Relaxed point defects in SiSeS (P21/c)

Each is one defect in a periodic cell, named by the atoms that it adds and removes. Nearby atoms may have rearranged, and its site needn't be the most stable one. Unless it was free, the lattice is the bulk crystal's, which may come from another functional.

Ti in place of one Si atom (S16Se16Si15Ti), loosely relaxed in r2SCAN+rVV10:
48
Lattice="5.0347 -7.6851 5.6134 5.0347 7.6851 5.6134 -3.2261 0 11.9167" pbc="T T T"
Se 0.991 0.983 3.118
Si 4.389 -1.011 4.919
Si 4.349 6.632 4.891
Se 3.295 -2.871 5.635
S 3.655 0.88 5.605
Se 3.245 4.795 5.648
S -0.239 -0.855 5.973
Ti 5.656 -6.708 6.345
Si 3.612 -2.845 7.899
Si 3.579 4.846 7.906
S 2.876 -4.731 8.593
S 5.621 -2.975 8.62
Se 2.479 -1.004 8.601
Se 5.999 0.996 8.562
S 2.858 2.953 8.591
S 5.594 4.728 8.61
Se -0.65 1.011 8.927
Si 4.876 -4.847 9.348
Si 4.874 2.83 9.291
Si 2.775 -1.007 10.867
Si 2.787 6.691 10.875
S 8.572 0.813 11.163
S 2.055 0.889 11.549
Se 5.135 -4.775 11.611
Se 1.619 -2.829 11.576
S 4.789 -0.885 11.573
Se 5.196 2.848 11.553
Se 1.668 4.846 11.574
S -1.874 -1.004 11.855
Si 4.058 -6.654 12.285
Si 4.067 1.008 12.262
Si 1.97 -2.816 13.836
Si 1.984 4.844 13.834
Se 7.497 -0.987 14.222
S 1.268 -4.706 14.546
S 3.992 -2.915 14.508
Se 4.375 0.983 14.527
S 1.244 2.963 14.531
S 4.001 4.704 14.524
Se 0.835 -0.99 14.574
Si 3.291 -4.804 15.241
Si 3.257 2.828 15.239
S 7.082 0.889 17.18
Se 3.65 -4.775 17.476
S 3.177 -0.875 17.535
Se 3.569 2.855 17.502
Si 2.446 1.016 18.217
Se 5.882 -1.003 20.157

Ti in place of one Si atom (S16Se16Si15Ti, charge +2), relaxed in r2SCAN+rVV10:
48
Lattice="5.0347 -7.6851 5.6134 5.0347 7.6851 5.6134 -3.2261 0 11.9167" pbc="T T T"
Se 1.287 1.073 3.24
Se 3.892 -3.18 5.606
S 3.726 0.623 5.605
Se 3.35 4.727 5.577
S -0.107 -0.715 6.194
Ti 4.648 -6.8 7.013
Si 3.793 4.857 7.803
Si 3.901 -2.947 8.021
Se 2.592 -1.193 8.491
Se 5.981 0.931 8.505
S 5.796 4.663 8.515
S 3.249 -4.942 8.552
S 2.934 3.073 8.578
S 5.823 -2.95 8.866
Se -0.904 1.003 9.184
Si 4.957 2.829 9.245
Si 5.178 -4.877 9.622
Si 9.131 -0.938 10.471
Si 2.856 -1.051 10.807
Si 3 6.809 10.907
S 7.922 0.68 11.145
S 2.114 0.876 11.337
Se 1.648 -2.872 11.447
Se 5.227 2.891 11.51
Se 1.79 4.978 11.483
S 4.823 -0.901 11.599
Se 5.175 -4.654 11.884
S -2.294 -0.561 12.181
Si 4.084 1.036 12.177
Si 4.069 -6.555 12.473
Si 1.839 -2.852 13.709
Si 1.997 4.988 13.781
Se 7.916 -0.813 14.16
S 0.95 -4.714 14.335
S 1.206 3.08 14.348
Se 4.333 1.043 14.445
Se 0.809 -0.983 14.481
S 3.972 4.809 14.564
S 3.743 -3.029 14.686
Si 3.197 2.892 15.129
Si 2.852 -4.877 15.25
Si 1.487 -1.014 16.635
S 7.189 0.984 17.142
S 3.443 -0.8 17.382
Se 3.455 2.908 17.406
Se 2.597 -4.66 17.647
Si 2.522 0.996 18.168
Se 5.841 -0.867 20.105

Ti in place of one Si atom (S16Se16Si15Ti, charge -2, atomic moments summing to 1.5 μB), loosely relaxed in r2SCAN+rVV10:
48
Lattice="5.0347 -7.6851 5.6134 5.0347 7.6851 5.6134 -3.2261 0 11.9167" pbc="T T T"
Se 1.317 1.011 3.233
Se 3.328 -2.823 5.618
S 3.672 0.928 5.58
Se 3.227 4.695 5.615
S -0.213 -0.821 6.066
Ti 5.045 -6.383 6.642
Si 3.612 4.832 7.825
Si 3.776 -2.933 7.872
S 3.315 -5.018 8.257
Se 6.007 0.991 8.53
S 5.633 4.697 8.542
Se 2.502 -1.154 8.604
S 2.868 2.974 8.607
S 5.714 -2.906 8.75
Se -0.736 1.03 9.007
Si 4.892 2.835 9.263
Si 5.185 -4.927 9.389
Si 9.25 -0.969 10.578
Si 2.8 -1.021 10.858
Si 2.851 6.692 10.885
S 8.068 0.667 11.062
S 2.081 0.892 11.507
Se 5.191 2.868 11.53
Se 1.719 4.843 11.548
Se 1.62 -2.814 11.582
S 4.811 -0.875 11.57
Se 5.042 -4.689 11.691
S -2.174 -0.796 12.094
Si 4.084 1.02 12.24
Si 4.05 -6.611 12.355
Si 1.97 -2.819 13.849
Si 1.953 4.891 13.826
Se 7.63 -0.957 14.222
S 1.246 -4.689 14.543
S 3.972 -2.912 14.526
Se 0.825 -0.97 14.539
Se 4.4 1.025 14.506
S 1.259 2.964 14.478
S 3.976 4.756 14.536
Si 3.255 2.869 15.209
Si 3.239 -4.762 15.399
Si 1.17 -0.963 16.803
S 7.101 0.881 17.159
S 3.186 -0.836 17.505
Se 3.566 2.889 17.47
Se 3.431 -4.622 17.581
Si 2.449 1.048 18.198
Se 5.827 -1.023 20.161

Ti in place of one Si atom (S16Se16Si15Ti, charge -4, atomic moments summing to 1.5 μB), loosely relaxed in r2SCAN+rVV10:
48
Lattice="5.0347 -7.6851 5.6134 5.0347 7.6851 5.6134 -3.2261 0 11.9167" pbc="T T T"
Se 1.2 1.083 3.157
Si 4.342 6.505 4.906
Se 3.344 -2.812 5.634
S 3.767 0.88 5.597
Se 3.176 4.614 5.669
S -0.258 -0.839 6.024
Ti 5.584 -6.684 6.284
Si 3.614 -2.835 7.921
Si 3.682 4.737 7.863
S 3.006 -4.797 8.517
Se 2.341 -1.078 8.545
Se 6.104 0.962 8.543
S 5.729 4.718 8.464
S 5.594 -2.881 8.705
S 3.059 2.891 8.742
Se -0.787 1.006 8.925
Si 5.007 -4.874 9.348
Si 5.13 2.871 9.384
Si 2.428 -0.888 10.86
Si 2.806 6.616 10.866
S 8.429 0.597 11.036
S 1.226 0.656 11.397
Se 1.64 -2.951 11.54
Se 5.619 2.871 11.514
Se 1.778 4.708 11.534
Se 5.069 -4.767 11.64
S 4.377 -0.529 11.575
S -1.972 -1.185 11.906
Si 3.968 -6.639 12.291
Si 3.634 1.469 12.339
Si 2.008 -2.811 13.762
Si 2.043 4.707 13.818
Se 7.609 -1.077 14.209
S 4.026 -2.894 14.421
Se 0.945 -0.942 14.546
S 4.061 4.643 14.497
S 1.28 -4.649 14.567
Se 4.602 0.996 14.595
S 1.362 2.842 14.59
Si 3.303 -4.728 15.331
Si 3.415 2.737 15.268
Si 1.272 -1.005 16.814
S 7.015 0.808 17.106
Se 3.55 -4.551 17.516
S 3.287 -0.867 17.518
Se 3.598 2.899 17.546
Si 2.554 1.019 18.227
Se 5.869 -1.213 20.114

Ti in place of one Si atom (S16Se16Si15Ti, charge -3, atomic moments summing to 0.8 μB), loosely relaxed in r2SCAN+rVV10:
48
Lattice="5.0347 -7.6851 5.6134 5.0347 7.6851 5.6134 -3.2261 0 11.9167" pbc="T T T"
Se 1.004 0.996 3.185
Si 4.388 6.558 4.929
Se 3.354 -2.818 5.633
S 3.751 0.881 5.608
Se 3.234 4.694 5.672
S -0.28 -0.847 6.025
Ti 5.621 -6.678 6.354
Si 3.606 -2.804 7.919
Si 3.657 4.772 7.901
S 5.697 4.762 8.511
S 2.936 -4.737 8.553
Se 2.388 -1.019 8.552
Se 6.081 0.974 8.574
S 5.602 -2.907 8.682
S 3.037 2.905 8.708
Se -0.721 1.015 8.916
Si 4.924 -4.839 9.361
Si 5.099 2.887 9.391
Si 2.463 -0.873 10.871
Si 2.772 6.625 10.885
S 8.507 0.672 11.125
S 1.299 0.719 11.375
Se 5.568 2.889 11.521
Se 5.061 -4.755 11.638
Se 1.626 -2.918 11.553
Se 1.759 4.719 11.589
S 4.388 -0.552 11.655
S -1.881 -1.062 11.889
Si 3.966 -6.642 12.289
Si 3.626 1.449 12.397
Si 1.997 -2.805 13.775
Si 2.064 4.718 13.865
Se 7.521 -1.08 14.23
S 1.273 -4.666 14.542
S 4.015 -2.905 14.463
S 4.078 4.647 14.538
Se 0.944 -0.937 14.562
S 1.367 2.861 14.629
Se 4.623 0.99 14.659
Si 3.294 -4.762 15.274
Si 3.428 2.734 15.304
Si 1.272 -0.998 16.829
S 7.001 0.823 17.133
Se 3.579 -4.661 17.482
S 3.28 -0.85 17.538
Se 3.587 2.911 17.585
Si 2.538 1.031 18.253
Se 5.901 -1.17 20.162

Ti in place of one Si atom (S16Se16Si15Ti, charge -1, atomic moments summing to 0.8 μB), loosely relaxed in r2SCAN+rVV10:
48
Lattice="5.0347 -7.6851 5.6134 5.0347 7.6851 5.6134 -3.2261 0 11.9167" pbc="T T T"
Se 1.231 0.999 3.223
Se 3.349 -2.813 5.625
S 3.671 0.918 5.595
Se 3.257 4.724 5.619
S -0.225 -0.812 6.045
Ti 5.189 -6.433 6.577
Si 3.602 4.833 7.85
Si 3.789 -2.9 7.87
S 3.269 -4.947 8.331
Se 5.986 0.987 8.542
Se 2.503 -1.168 8.6
S 2.86 2.97 8.606
S 5.619 4.709 8.571
S 5.734 -2.911 8.728
Se -0.748 1.015 8.99
Si 4.881 2.836 9.276
Si 5.149 -4.888 9.427
Si 9.277 -0.975 10.554
Si 2.809 -1.043 10.867
Si 2.827 6.704 10.883
S 8.182 0.72 11.085
S 2.079 0.874 11.487
Se 5.18 2.866 11.542
Se 1.612 -2.831 11.579
S 4.811 -0.892 11.593
Se 1.697 4.858 11.558
Se 5.065 -4.689 11.709
S -2.116 -0.781 12.067
Si 4.074 1.013 12.243
Si 4.035 -6.614 12.338
Si 1.937 -2.823 13.846
Si 1.964 4.892 13.831
Se 7.583 -0.967 14.22
S 1.199 -4.699 14.537
Se 0.827 -0.959 14.534
Se 4.387 1.019 14.51
S 1.255 2.975 14.481
S 3.979 4.762 14.549
S 3.936 -2.931 14.55
Si 3.254 2.868 15.211
Si 3.197 -4.799 15.336
Si 1.186 -0.954 16.793
S 7.084 0.9 17.156
Se 3.497 -4.719 17.536
S 3.198 -0.827 17.5
Se 3.563 2.89 17.474
Si 2.455 1.051 18.205
Se 5.845 -1.004 20.162

Ti in place of one Si atom (S16Se16Si15Ti, charge +1, atomic moments summing to 0.6 μB), relaxed in r2SCAN+rVV10:
48
Lattice="5.0347 -7.6851 5.6134 5.0347 7.6851 5.6134 -3.2261 0 11.9167" pbc="T T T"
Se 1.225 1.059 3.16
Se 3.626 -2.965 5.619
S 3.689 0.825 5.589
Se 3.322 4.752 5.629
S -0.188 -0.817 6.059
Ti 5.071 -6.595 6.641
Si 3.804 -2.879 7.943
Si 3.652 4.852 7.885
S 3.216 -4.91 8.412
Se 2.518 -1.118 8.549
Se 5.984 0.964 8.546
S 2.88 2.988 8.585
S 5.662 4.7 8.6
S 5.744 -2.901 8.802
Se -0.765 0.994 9.056
Si 4.896 2.823 9.283
Si 5.103 -4.848 9.484
Si 9.229 -0.972 10.496
Si 2.809 -1.021 10.843
Si 2.857 6.714 10.888
S 8.14 0.742 11.135
Se 1.625 -2.838 11.511
S 2.076 0.879 11.487
Se 5.185 2.872 11.547
S 4.798 -0.894 11.597
Se 1.712 4.87 11.563
Se 5.124 -4.718 11.754
S -2.118 -0.666 12.04
Si 4.075 1.016 12.251
Si 4.059 -6.637 12.369
Si 1.906 -2.832 13.773
Si 1.982 4.892 13.836
Se 7.651 -0.923 14.213
S 1.121 -4.721 14.421
Se 0.824 -0.975 14.518
Se 4.388 1.02 14.513
S 1.25 2.983 14.47
S 3.884 -2.974 14.564
S 3.981 4.768 14.569
Si 3.083 -4.839 15.233
Si 3.253 2.862 15.218
Si 1.306 -0.968 16.742
S 7.122 0.908 17.173
S 3.293 -0.809 17.466
Se 3.533 2.911 17.487
Se 3.069 -4.656 17.551
Si 2.484 1.038 18.206
Se 5.853 -0.951 20.137
